Relaxed structures: P-3m1 BaMg2Sb2(0001) on F-43m GaAs(111)A

3 cells of BaMg2Sb2(0001) on 4 of GaAs(111)A, with [01-10] along [10-1]; the film is strained by −3.4% and −3.4% in the plane and +2.3% along its normal. The learned potential PET-MAD placed the film on the substrate, for up to three pairs of terminations. DFT then relaxed up to 6 Å on each side of the interface, with the rest of the substrate held and the rest of the film rigid, and the same atoms of each slab alone.

The interface (28 As, 9 Ba, 28 Ga, 18 Mg and 18 Sb atoms), relaxed in r2SCAN+rVV10:
101
Lattice="7.9899 0 0 3.9949 6.9194 0 0 0 60.48" pbc="T T F"
Ga 7.99 0.002 7.224
As 4 2.304 8.091
As 7.991 2.204 8.514
As 5.91 5.815 8.506
As 10.081 5.816 8.511
Ga 3.998 0.146 9.173
Ga 2.131 3.383 9.167
Ga 5.864 3.388 9.172
Ga 0.01 0 9.733
As 5.997 3.462 11.7
As 9.984 3.462 11.695
As 7.992 6.913 11.7
As 0.001 0.001 12.035
Ga 1.998 1.153 12.589
Ga 5.992 1.153 12.589
Ga 3.995 4.613 12.589
Ga 7.99 4.613 12.589
As 1.998 1.153 15.035
As 5.992 1.153 15.035
As 3.995 4.613 15.035
As 7.99 4.613 15.035
Ga 3.995 2.307 15.85
Ga 7.99 2.307 15.85
Ga 5.992 5.766 15.85
Ga 9.987 5.766 15.85
As 3.995 2.307 18.297
As 7.99 2.307 18.297
As 5.992 5.766 18.297
As 9.987 5.766 18.297
Ga 0 0 19.112
Ga 3.995 0 19.112
Ga 1.998 3.46 19.112
Ga 5.992 3.46 19.112
As 0 0 21.559
As 3.995 0 21.559
As 1.998 3.46 21.559
As 5.992 3.46 21.559
Ga 1.998 1.153 22.374
Ga 5.992 1.153 22.374
Ga 3.995 4.613 22.374
Ga 7.99 4.613 22.374
As 2.018 1.061 24.815
As 6.056 1.222 24.815
As 3.91 4.641 24.812
As 8 4.61 24.827
Ga 3.989 2.311 25.506
Ga 8.106 2.319 25.673
Ga 5.954 5.65 25.67
Ga 9.923 5.864 25.675
As 3.978 2.312 28.009
As 8.255 2.15 28.113
As 5.734 5.592 28.114
As 10.001 6.079 28.116
Ga 6.191 3.241 28.703
Ga 10.05 3.746 28.714
Ga 7.716 6.848 28.69
Mg 4.003 6.917 29.817
Mg 3.98 2.314 30.745
Mg 7.97 4.624 30.715
Sb 2.624 0.02 31.401
Sb 6.648 2.284 31.395
Sb 10.658 4.635 31.4
Ba 5.321 0.007 33.661
Ba 9.298 2.301 33.662
Ba 5.303 4.629 33.657
Sb 7.973 0.004 35.897
Sb 3.978 2.311 35.897
Sb 7.973 4.617 35.897
Mg 2.646 0.004 36.824
Mg 6.641 2.31 36.824
Mg 10.636 4.617 36.824
Mg 7.971 0.003 38.811
Mg 3.976 2.31 38.811
Mg 7.971 4.616 38.811
Sb 2.645 0.005 39.739
Sb 6.64 2.311 39.739
Sb 10.635 4.618 39.739
Ba 5.31 0.004 41.986
Ba 9.305 2.311 41.986
Ba 5.31 4.617 41.986
Sb 7.973 0.004 44.233
Sb 3.978 2.311 44.233
Sb 7.973 4.617 44.233
Mg 2.646 0.004 45.161
Mg 6.641 2.31 45.161
Mg 10.636 4.617 45.161
Mg 7.971 0.003 47.148
Mg 3.976 2.31 47.148
Mg 7.971 4.616 47.148
Sb 2.645 0.005 48.076
Sb 6.64 2.311 48.076
Sb 10.635 4.618 48.076
Ba 5.309 0.007 50.318
Ba 9.304 2.313 50.318
Ba 5.309 4.62 50.318
Sb 7.969 0.003 52.661
Sb 3.974 2.309 52.661
Sb 7.969 4.616 52.661
Mg 2.64 0.004 53.306
Mg 6.635 2.31 53.306
Mg 10.63 4.617 53.306

The strained slab of P-3m1 BaMg2Sb2(0001) alone (9 Ba, 18 Mg and 18 Sb atoms), relaxed in r2SCAN+rVV10:
45
Lattice="7.9899 0 0 3.9949 6.9194 0 0 0 35.84" pbc="T T F"
Mg 3.971 2.3 6.599
Mg 7.966 4.608 6.598
Mg 11.961 6.917 6.598
Sb 10.631 4.606 7.243
Sb 6.635 2.302 7.25
Sb 6.635 6.912 7.253
Ba 9.298 2.304 9.587
Ba 5.302 4.609 9.589
Ba 9.299 6.916 9.59
Sb 3.972 2.306 11.833
Sb 7.967 4.612 11.833
Sb 11.962 6.919 11.833
Mg 6.634 2.305 12.76
Mg 10.629 4.612 12.76
Mg 6.634 6.918 12.76
Mg 3.969 2.304 14.747
Mg 7.964 4.611 14.747
Mg 11.959 6.917 14.747
Sb 2.638 -0.001 15.675
Sb 6.633 2.306 15.675
Sb 10.628 4.612 15.675
Ba 9.298 2.306 17.922
Ba 5.303 4.612 17.922
Ba 9.298 6.919 17.922
Sb 3.972 2.306 20.169
Sb 7.967 4.612 20.169
Sb 11.962 6.919 20.169
Mg 6.634 2.305 21.096
Mg 10.629 4.612 21.096
Mg 6.634 6.918 21.096
Mg 3.969 2.304 23.083
Mg 7.964 4.611 23.083
Mg 11.959 6.917 23.083
Sb 2.638 -0.001 24.012
Sb 6.633 2.306 24.012
Sb 10.628 4.612 24.012
Ba 5.303 0.001 26.254
Ba 9.298 2.308 26.254
Ba 5.303 4.614 26.254
Sb 3.967 2.304 28.597
Sb 7.962 4.61 28.597
Sb 11.957 6.917 28.597
Mg 6.628 2.305 29.242
Mg 10.624 4.612 29.242
Mg 6.628 6.918 29.242

The interface (28 As, 9 Ba, 28 Ga, 18 Mg and 18 Sb atoms), relaxed in r2SCAN+rVV10:
101
Lattice="7.9899 0 0 3.9949 6.9194 0 0 0 60.48" pbc="T T F"
As 4.051 2.331 7.182
As 7.944 2.33 7.184
As 5.997 5.704 7.179
Ga 0.418 0.232 8.281
Ga 3.59 0.231 8.278
Ga 2.004 2.982 8.278
Ga 5.997 3.459 8.259
As 5.994 3.458 10.713
As 9.989 3.481 10.687
As 8.008 6.909 10.69
As 11.969 6.908 10.69
Ga 1.998 1.155 11.515
Ga 5.993 1.17 11.511
Ga 4.011 4.605 11.512
Ga 7.975 4.605 11.511
As 1.998 1.153 13.969
As 5.992 1.153 13.969
As 3.995 4.613 13.969
As 7.99 4.613 13.969
Ga 3.995 2.307 14.784
Ga 7.99 2.307 14.784
Ga 5.992 5.766 14.784
Ga 9.987 5.766 14.784
As 3.995 2.307 17.23
As 7.99 2.307 17.23
As 5.992 5.766 17.23
As 9.987 5.766 17.23
Ga 0 0 18.046
Ga 3.995 0 18.046
Ga 1.998 3.46 18.046
Ga 5.992 3.46 18.046
As 0 0 20.492
As 3.995 0 20.492
As 1.998 3.46 20.492
As 5.992 3.46 20.492
Ga 1.998 1.153 21.308
Ga 5.992 1.153 21.308
Ga 3.995 4.613 21.308
Ga 7.99 4.613 21.308
As 1.998 1.153 23.754
As 5.992 1.153 23.754
As 3.995 4.613 23.754
As 7.99 4.613 23.754
Ga 9.981 5.77 24.535
Ga 4.009 2.308 24.594
Ga 7.988 2.311 24.578
Ga 6 5.763 24.559
As 8.008 2.357 27.05
As 9.89 5.735 26.961
As 5.998 5.804 27.005
As 4.019 2.401 27.064
Ga 11.888 6.887 27.672
Ga 4.009 0.093 27.816
Ga 6.033 3.534 27.992
Ga 10.018 3.52 28.039
Mg 8.542 2.173 30.024
As 4.222 6.422 30.051
Mg 3.385 3.831 30.389
Mg 7.369 6.342 30.414
Sb 6.339 3.699 30.769
Sb 10.056 6.21 31.429
Sb 2.504 1.65 31.886
Ba 4.948 6.164 33.553
Ba 5.151 1.698 33.726
Ba 8.962 3.95 33.711
Sb 7.703 1.632 35.914
Sb 3.708 3.938 35.914
Sb 7.703 6.245 35.914
Mg 2.375 1.631 36.842
Mg 6.37 3.938 36.842
Mg 10.365 6.244 36.842
Mg 7.7 1.63 38.829
Mg 3.705 3.937 38.829
Mg 7.7 6.243 38.829
Sb 2.374 1.632 39.757
Sb 6.369 3.938 39.757
Sb 10.364 6.245 39.757
Ba 5.039 1.632 42.004
Ba 9.034 3.938 42.004
Ba 5.039 6.245 42.004
Sb 7.703 1.632 44.251
Sb 3.708 3.938 44.251
Sb 7.703 6.245 44.251
Mg 2.375 1.631 45.178
Mg 6.37 3.938 45.178
Mg 10.365 6.244 45.178
Mg 7.7 1.63 47.165
Mg 3.705 3.937 47.165
Mg 7.7 6.243 47.165
Sb 2.374 1.632 48.093
Sb 6.369 3.938 48.093
Sb 10.364 6.245 48.093
Ba 5.039 1.634 50.336
Ba 9.034 3.94 50.336
Ba 5.039 6.247 50.336
Sb 7.698 1.63 52.678
Sb 3.703 3.936 52.678
Sb 7.698 6.243 52.678
Mg 2.369 1.631 53.324
Mg 6.364 3.938 53.324
Mg 10.359 6.244 53.324
